Relaxed structures from a DFT study of Mn on Ga's site at the As core of the 90° Shockley partial in GaAs (F-43m)

They can include metastable forms and reference structures, such as a clean host or a free molecule. Learned potentials proposed many of the starting structures, and made any amorphous part.

The defect in the dipole's cell (As288Ga287Mn, net moment 4 μB), relaxed in r2SCAN:
576
Lattice="19.6274 -19.6999 0.0151 21.968 19.6999 -0.0305 0 0 16.0337" pbc="T T T"
Ga 22.722 -15.989 0.009
As 15.677 -13.531 0.01
As 22.624 -13.535 0.006
Ga 17.999 -12.709 0.011
As 10.98 -10.25 0.021
As 17.966 -10.249 0.008
Ga 20.287 -9.434 0.005
As 20.313 -6.975 0.01
Ga 22.629 -6.154 0.007
Ga 29.53 -6.219 0.026
Ga 8.597 -6.117 0.015
Ga 15.702 -6.142 0
As 29.557 -3.751 0.002
As 8.506 -3.657 0.016
As 22.764 -3.693 0.001
Ga 3.809 -2.865 0.012
Ga 18.192 -2.871 0
As 18.532 -0.426 0
Ga 1.106 0.421 0.015
As 35.443 2.826 0.003
As 21.145 2.871 -0.005
As 14.358 2.997 -0.009
Ga 23.477 3.708 -0.008
Ga 37.753 3.711 -0.013
Ga 16.644 3.751 -0.003
As 30.601 6.11 0.031
As 16.711 6.184 0.004
As 23.584 6.164 -0.004
Ga 19.005 6.991 -0.003
Ga 25.913 6.979 0.001
Ga 32.938 6.96 -0.001
As 12.141 9.393 -0.004
As 19.025 9.437 0.002
As 25.948 9.441 -0.003
Ga 14.432 10.202 0.031
Ga 21.321 10.265 -0.007
Ga 28.273 10.263 0.009
As 21.283 12.721 -0.011
As 28.248 12.729 -0.007
Ga 16.703 13.46 0
Ga 23.584 13.545 -0.014
As 23.473 16.001 -0.023
Ga 18.843 16.797 -0.021
As 3.454 -0.413 0.069
Ga 7.901 0.415 0.061
Ga 30.586 3.624 0.086
As 14.429 12.64 0.085
Ga 31.866 -3.025 0.208
Ga 13.894 0.616 0.257
As 32.43 -0.631 0.725
Ga 11.636 0.613 1.313
As 34.724 -0.621 1.741
Ga 12.176 -6.054 1.944
As 12.238 -3.569 1.855
As 28.79 -0.476 1.946
Ga 24.331 0.426 1.929
As 10.969 2.932 1.897
Ga 8.706 7.018 1.946
As 16.981 -16.815 2.01
Ga 19.285 -15.982 2.014
As 19.17 -13.53 2.011
As 26.046 -13.5 1.988
Ga 14.469 -12.744 2.015
Ga 21.476 -12.71 2.008
As 14.464 -10.261 2.009
As 21.44 -10.257 2.006
As 28.308 -10.254 1.987
Ga 30.622 -9.51 2.002
Ga 9.816 -9.39 2.029
Ga 16.799 -9.434 2.014
Ga 23.744 -9.43 2.004
As 30.609 -7.085 2.025
As 16.835 -6.965 2.02
As 23.769 -6.979 2.004
As 9.827 -6.897 2.015
Ga 19.172 -6.154 2.014
Ga 26.08 -6.179 1.991
As 5.024 -3.668 2.024
As 19.305 -3.693 2.017
As 26.167 -3.719 1.995
Ga 35.101 -3.042 2.007
Ga 21.645 -2.86 2
Ga 28.474 -2.939 2.003
Ga 14.681 -2.817 1.979
As 21.973 -0.41 1.983
Ga 17.496 0.417 2.026
Ga 39.272 0.432 1.969
As 4.238 2.877 1.998
As 17.718 2.871 2.002
As 24.638 2.874 1.986
Ga 34.151 3.573 2.008
Ga 20.024 3.7 2.001
Ga 27.01 3.675 1.998
Ga 6.491 3.763 1.96
Ga 13.217 3.813 1.974
As 27.087 6.144 2.001
As 34.099 6.074 1.994
As 13.275 6.227 2.007
As 20.131 6.154 2.001
Ga 29.435 6.947 2.041
Ga 15.579 6.98 2.012
Ga 22.438 6.988 2.001
As 15.587 9.414 2.028
As 22.474 9.446 1.999
As 29.462 9.435 2.014
Ga 17.875 10.237 2.009
Ga 24.787 10.274 2
As 17.846 12.685 2.013
As 24.763 12.735 1.993
Ga 20.125 13.523 1.999
Ga 27.08 13.57 1.999
As 20.004 15.977 1.983
Ga 22.283 16.817 1.98
As 21.963 19.275 1.982
Ga 32.894 -6.309 2.118
Ga 7.344 -2.796 2.061
As 15.199 -0.404 2.06
Ga 4.642 0.431 2.061
As 31.706 2.772 2.138
As 32.85 -3.875 2.237
As 7.029 -0.342 2.2
Ga 31.034 0.393 2.454
As 11.757 -0.364 3.649
Ga 11.182 -2.757 3.914
As 38.076 -0.43 3.913
Ga 27.647 0.403 3.901
Ga 35.688 0.412 3.878
Ga 9.86 3.808 3.929
As 9.847 6.236 3.944
As 20.439 -16.821 4.016
Ga 22.729 -15.987 4.018
As 15.675 -13.542 4.014
As 22.619 -13.539 4.013
Ga 17.998 -12.717 4.013
Ga 24.911 -12.714 4.007
As 10.98 -10.261 4.026
As 17.971 -10.258 4.012
As 24.867 -10.271 4.007
Ga 27.166 -9.475 3.998
Ga 13.302 -9.389 4.005
Ga 20.291 -9.439 4.01
As 20.327 -6.982 4.009
As 27.157 -7.042 4.005
As 13.319 -6.899 3.983
Ga 29.47 -6.338 4.013
Ga 22.644 -6.155 4.006
Ga 15.675 -6.112 4.019
Ga 8.672 -6.006 4.026
As 29.456 -3.92 4
As 36.235 -3.771 4.032
As 22.761 -3.699 4.002
As 15.777 -3.644 4.029
As 8.696 -3.497 4.029
Ga 3.785 -2.877 4.018
Ga 18.161 -2.851 4.016
Ga 25.079 -2.88 3.997
As 3.448 -0.421 4.016
As 25.347 -0.424 3.971
Ga 1.127 0.426 3.994
Ga 20.872 0.422 4.018
As 28.148 2.83 4.023
As 14.293 2.867 3.96
As 21.155 2.873 4.002
As 35.414 2.856 3.995
As 7.574 2.998 3.988
Ga 16.589 3.684 4.003
Ga 23.489 3.705 3.994
Ga 37.751 3.7 3.977
As 16.687 6.136 4.013
As 23.597 6.167 4
Ga 32.938 6.944 4.007
Ga 12.141 7.015 4.005
Ga 18.986 6.96 4.006
Ga 25.925 6.993 4.001
As 12.132 9.438 4.01
As 19.018 9.411 4.007
As 25.969 9.463 4
Ga 14.442 10.191 4.038
Ga 21.313 10.25 4.005
Ga 28.3 10.302 4.009
As 21.282 12.706 4
As 28.306 12.787 3.998
Ga 16.693 13.477 4.019
Ga 23.579 13.534 3.996
As 23.456 15.989 3.986
Ga 18.848 16.816 3.98
As 18.518 -0.407 4.069
Ga 14.061 0.402 4.052
Ga 30.568 3.611 4.133
As 30.595 6.099 4.072
As 14.429 12.62 4.081
Ga 31.666 -3.052 4.244
Ga 8.062 0.612 4.275
As 31.151 -0.642 4.773
Ga 10.315 0.606 5.338
As 28.848 -0.624 5.762
As 34.775 -0.484 5.927
Ga 39.248 0.421 5.927
As 10.943 2.925 5.91
As 16.958 -16.824 6.015
Ga 19.27 -15.993 6.019
As 19.16 -13.539 6.021
As 26.045 -13.499 6.025
Ga 14.506 -12.702 6.018
Ga 21.468 -12.719 6.019
As 21.431 -10.265 6.017
As 28.31 -10.256 6.005
As 14.482 -10.234 6.005
Ga 30.616 -9.485 6.031
Ga 9.816 -9.394 6.029
Ga 16.814 -9.424 6.014
Ga 23.735 -9.441 6.012
As 30.606 -7.057 6.026
As 16.848 -6.964 6.007
As 23.755 -6.992 6.013
As 9.827 -6.902 6.028
Ga 19.181 -6.153 6.008
Ga 26.065 -6.208 6.019
Ga 12.172 -6.055 6.008
As 26.127 -3.759 6.011
As 5 -3.697 6.014
As 19.315 -3.697 6.007
As 12.228 -3.566 6.004
Ga 28.43 -3.033 5.993
Ga 35.074 -2.951 6.019
Ga 21.653 -2.865 6.008
Ga 7.309 -2.818 6.013
As 21.984 -0.417 6.014
Ga 4.476 0.427 6.047
Ga 24.306 0.438 5.996
As 4.234 2.884 6.01
As 17.7 2.864 6.013
As 24.621 2.884 6.006
Ga 13.238 3.712 5.97
Ga 20.018 3.689 6.005
Ga 26.977 3.704 5.998
Ga 34.232 3.688 6.037
Ga 6.499 3.764 6.018
As 20.126 6.147 6.01
As 13.263 6.154 5.988
As 27.076 6.165 6.011
As 34.152 6.152 6.01
Ga 8.711 7.009 5.966
Ga 15.559 6.957 6.017
Ga 22.437 6.977 6.005
Ga 29.42 6.974 6.048
As 15.581 9.396 6.037
As 22.472 9.436 6.007
As 29.456 9.452 6.022
Ga 17.873 10.218 6.01
Ga 24.785 10.26 6.005
As 17.852 12.664 6.006
As 24.754 12.72 6
Ga 20.124 13.528 6
Ga 27.069 13.547 5.997
As 20.006 15.987 5.989
Ga 22.286 16.826 5.989
As 21.976 19.286 5.962
Ga 32.902 -6.299 6.094
Ga 14.641 -2.787 6.056
As 6.763 -0.404 6.095
Ga 17.332 0.421 6.07
As 32.863 -3.862 6.176
As 14.935 -0.338 6.197
As 31.906 2.822 6.152
Ga 32.546 0.436 6.466
As 10.193 -0.391 7.655
Ga 10.821 -2.782 7.915
As 25.506 -0.421 7.935
Ga 27.899 0.427 7.893
Ga 35.926 0.387 7.882
Ga 9.872 3.778 7.93
As 20.431 -16.823 8.025
Ga 22.722 -15.989 8.026
As 15.677 -13.531 8.026
As 22.624 -13.535 8.023
Ga 17.998 -12.709 8.027
Ga 24.907 -12.672 8.017
As 10.98 -10.251 8.037
As 17.966 -10.249 8.023
As 24.881 -10.232 8.018
Ga 13.313 -9.416 8.014
Ga 20.287 -9.434 8.021
Ga 27.188 -9.429 8.013
As 20.312 -6.975 8.017
As 27.206 -6.984 8.023
As 13.352 -6.942 7.991
Ga 22.628 -6.154 8.013
Ga 29.527 -6.217 8.031
Ga 8.597 -6.117 8.033
Ga 15.702 -6.142 8.017
As 36.226 -3.799 8.006
As 8.506 -3.658 8.034
As 15.83 -3.685 8.013
As 22.762 -3.693 8.014
As 29.554 -3.75 8.037
Ga 3.809 -2.865 8.029
Ga 18.192 -2.871 8.018
Ga 25.087 -2.868 8.014
As 18.533 -0.426 8.018
As 38.225 -0.438 7.964
Ga 1.107 0.421 8.032
Ga 20.857 0.422 8.001
As 35.443 2.825 8.02
As 7.627 2.886 8
As 21.145 2.871 8.013
As 28.184 2.867 7.978
As 14.358 2.998 8.011
Ga 23.477 3.708 8.01
Ga 37.753 3.711 8.003
Ga 16.644 3.751 8.016
As 30.601 6.108 8.046
As 9.841 6.208 7.966
As 16.711 6.184 8.024
As 23.584 6.164 8.014
Ga 12.145 6.97 7.988
Ga 19.005 6.991 8.015
Ga 25.913 6.979 8.018
Ga 32.937 6.959 8.016
As 12.142 9.391 7.995
As 19.025 9.437 8.021
As 25.948 9.441 8.015
Ga 14.432 10.201 8.038
Ga 21.32 10.265 8.011
Ga 28.273 10.263 8.027
As 21.283 12.721 8.008
As 28.248 12.728 8.011
Ga 16.699 13.458 8
Ga 23.584 13.545 8.005
As 23.473 16.001 7.994
Ga 18.845 16.796 7.996
As 3.454 -0.413 8.086
Ga 7.901 0.414 8.079
Ga 30.586 3.622 8.101
As 14.425 12.639 8.076
Ga 31.864 -3.028 8.24
Ga 13.895 0.616 8.277
As 32.427 -0.632 8.747
Ga 11.637 0.615 9.33
As 34.723 -0.625 9.757
As 12.239 -3.569 9.872
Ga 24.333 0.425 9.949
As 10.968 2.933 9.916
As 16.98 -16.816 10.027
Ga 19.284 -15.983 10.03
As 19.167 -13.532 10.027
As 26.046 -13.5 10.006
Ga 14.469 -12.743 10.032
Ga 21.473 -12.712 10.025
As 14.465 -10.261 10.025
As 21.436 -10.259 10.022
As 28.312 -10.246 10.013
Ga 30.629 -9.49 9.995
Ga 9.816 -9.389 10.046
Ga 16.8 -9.434 10.03
Ga 23.739 -9.431 10.025
As 30.617 -7.087 9.99
As 16.838 -6.966 10.035
As 23.748 -6.981 10.009
As 9.828 -6.897 10.032
Ga 19.176 -6.155 10.028
Ga 26.058 -6.188 10.03
Ga 12.177 -6.053 9.961
As 5.023 -3.669 10.042
As 19.307 -3.694 10.033
As 26.169 -3.723 10.012
Ga 35.093 -3.049 10.026
Ga 21.647 -2.862 10.018
Ga 28.475 -2.921 10.047
Ga 14.682 -2.815 9.997
As 28.79 -0.461 9.957
As 21.975 -0.412 9.999
Ga 17.498 0.418 10.044
Ga 39.27 0.431 9.986
As 4.237 2.876 10.015
As 17.718 2.871 10.021
As 24.64 2.874 10.003
Ga 34.151 3.574 10.025
Ga 20.024 3.7 10.019
Ga 27.012 3.673 10.014
Ga 6.491 3.764 9.977
Ga 13.213 3.822 9.99
As 27.088 6.143 10.016
As 34.1 6.076 10.011
As 13.269 6.238 10.022
As 20.13 6.155 10.02
Ga 8.704 7.028 9.965
Ga 15.574 6.986 10.028
Ga 22.437 6.988 10.019
As 15.579 9.42 10.044
As 22.473 9.447 10.018
As 29.463 9.434 10.03
Ga 17.868 10.24 10.025
Ga 24.786 10.273 10.018
As 17.832 12.687 10.025
As 24.762 12.734 10.012
Ga 20.115 13.522 10.014
Ga 27.079 13.569 10.017
As 20.002 15.977 10.001
Ga 22.282 16.816 9.996
As 21.962 19.273 9.998
Ga 32.881 -6.324 10.112
Ga 7.344 -2.796 10.078
As 15.201 -0.403 10.079
Ga 4.641 0.431 10.078
Ga 29.436 6.946 10.057
As 7.028 -0.342 10.217
As 31.709 2.775 10.153
As 32.847 -3.886 10.261
Ga 31.032 0.398 10.478
As 11.758 -0.362 11.665
Ga 11.183 -2.756 11.931
As 38.073 -0.431 11.929
Ga 27.65 0.406 11.92
Ga 35.685 0.411 11.894
Ga 9.858 3.812 11.946
As 20.435 -16.824 12.033
Ga 22.725 -15.991 12.035
As 15.674 -13.542 12.031
As 22.612 -13.546 12.03
Ga 17.997 -12.717 12.03
Ga 24.902 -12.721 12.024
As 10.981 -10.26 12.042
As 17.969 -10.259 12.029
As 24.857 -10.284 12.024
Ga 13.304 -9.388 12.021
Ga 20.289 -9.441 12.027
Ga 27.144 -9.449 12.013
As 20.323 -6.984 12.026
As 27.124 -7.038 12.019
As 13.323 -6.898 12
Mn 29.48 -6.38 12.037
Ga 22.64 -6.159 12.023
Ga 15.68 -6.112 12.036
Ga 8.672 -6.006 12.043
As 29.441 -3.93 12.006
As 36.231 -3.772 12.049
As 22.762 -3.701 12.019
As 15.779 -3.645 12.046
As 8.697 -3.496 12.046
Ga 3.784 -2.877 12.034
Ga 18.163 -2.852 12.033
Ga 25.083 -2.885 12.014
As 3.446 -0.422 12.033
As 25.351 -0.426 11.988
Ga 1.124 0.424 12.011
Ga 20.875 0.42 12.035
As 28.15 2.833 12.041
As 14.29 2.874 11.977
As 21.157 2.872 12.019
As 35.413 2.856 12.012
As 7.573 2.998 12.005
Ga 16.586 3.689 12.019
Ga 23.49 3.704 12.011
Ga 37.75 3.699 11.994
As 16.682 6.141 12.029
As 9.846 6.24 11.961
As 23.597 6.166 12.017
Ga 32.939 6.946 12.024
Ga 12.136 7.034 12.021
Ga 18.982 6.963 12.022
Ga 25.927 6.99 12.018
As 19.011 9.415 12.024
As 12.119 9.456 12.026
As 25.97 9.461 12.017
Ga 21.308 10.251 12.021
Ga 28.3 10.302 12.026
As 21.274 12.707 12.017
As 28.306 12.787 12.015
Ga 16.675 13.475 12.036
Ga 23.573 13.533 12.013
As 23.455 15.988 12.003
Ga 18.844 16.815 11.997
As 18.521 -0.408 12.087
Ga 14.06 0.407 12.068
Ga 30.57 3.613 12.149
As 30.596 6.101 12.089
Ga 14.429 10.199 12.055
As 14.41 12.626 12.097
Ga 31.634 -3.054 12.257
Ga 8.062 0.613 12.292
As 31.153 -0.634 12.796
Ga 10.313 0.607 13.351
As 28.851 -0.612 13.785
As 34.772 -0.483 13.944
Ga 39.246 0.42 13.943
As 10.943 2.926 13.926
As 16.957 -16.824 14.032
Ga 19.268 -15.994 14.036
As 19.157 -13.54 14.038
As 26.046 -13.498 14.041
Ga 14.507 -12.7 14.035
Ga 21.465 -12.721 14.036
As 21.428 -10.267 14.035
As 14.483 -10.233 14.023
As 28.314 -10.244 14.011
Ga 9.817 -9.394 14.046
Ga 16.815 -9.424 14.031
Ga 23.731 -9.442 14.024
As 16.851 -6.964 14.026
As 23.735 -6.994 14.04
As 9.828 -6.902 14.044
Ga 19.186 -6.154 14.029
Ga 26.045 -6.218 14.011
Ga 12.174 -6.055 14.024
As 26.131 -3.764 14.027
As 5 -3.696 14.031
As 19.316 -3.697 14.025
As 12.229 -3.566 14.02
Ga 28.433 -3.024 13.978
Ga 35.063 -2.952 14.033
Ga 21.656 -2.868 14.024
Ga 7.309 -2.817 14.03
As 21.987 -0.419 14.032
Ga 24.31 0.436 14.012
As 4.233 2.884 14.027
As 17.699 2.865 14.027
As 24.622 2.883 14.024
Ga 13.235 3.722 13.987
Ga 20.018 3.689 14.02
Ga 26.979 3.702 14.018
Ga 6.499 3.766 14.034
As 20.125 6.148 14.025
As 13.257 6.166 14.007
As 27.077 6.164 14.03
As 34.154 6.156 14.027
Ga 8.71 7.023 13.98
Ga 15.555 6.963 14.035
Ga 22.436 6.977 14.02
As 22.47 9.436 14.023
As 29.456 9.452 14.038
Ga 17.866 10.22 14.029
Ga 24.784 10.259 14.021
As 17.839 12.666 14.026
As 24.753 12.719 14.015
Ga 20.114 13.527 14.017
Ga 27.068 13.547 14.013
As 20.003 15.986 14.005
Ga 22.284 16.825 14.006
As 21.974 19.285 13.98
Ga 30.624 -9.463 14.069
As 30.627 -7.056 14.095
Ga 32.899 -6.312 14.139
Ga 14.642 -2.787 14.072
As 6.762 -0.403 14.112
Ga 4.475 0.428 14.064
Ga 17.332 0.422 14.085
Ga 34.233 3.693 14.055
Ga 29.42 6.975 14.065
As 15.572 9.402 14.055
As 32.856 -3.868 14.183
As 14.935 -0.337 14.212
As 31.908 2.831 14.171
Ga 32.546 0.447 14.481
As 10.193 -0.39 15.669
Ga 10.822 -2.781 15.931
Ga 27.904 0.424 15.912
Ga 35.927 0.388 15.897
Ga 9.873 3.779 15.945
As 20.431 -16.822 16.042
Ga 24.907 -12.671 16.032
As 24.881 -10.231 16.031
Ga 13.313 -9.416 16.031
Ga 27.189 -9.428 16.015
As 27.208 -6.983 16.024
As 13.352 -6.942 16.008
As 36.225 -3.798 16.02
As 15.83 -3.685 16.029
Ga 25.089 -2.868 16.019
As 25.509 -0.421 15.954
As 38.226 -0.437 15.981
Ga 20.857 0.422 16.016
As 7.627 2.887 16.016
As 28.185 2.865 16.002
As 9.841 6.209 15.978
Ga 12.145 6.971 16.017
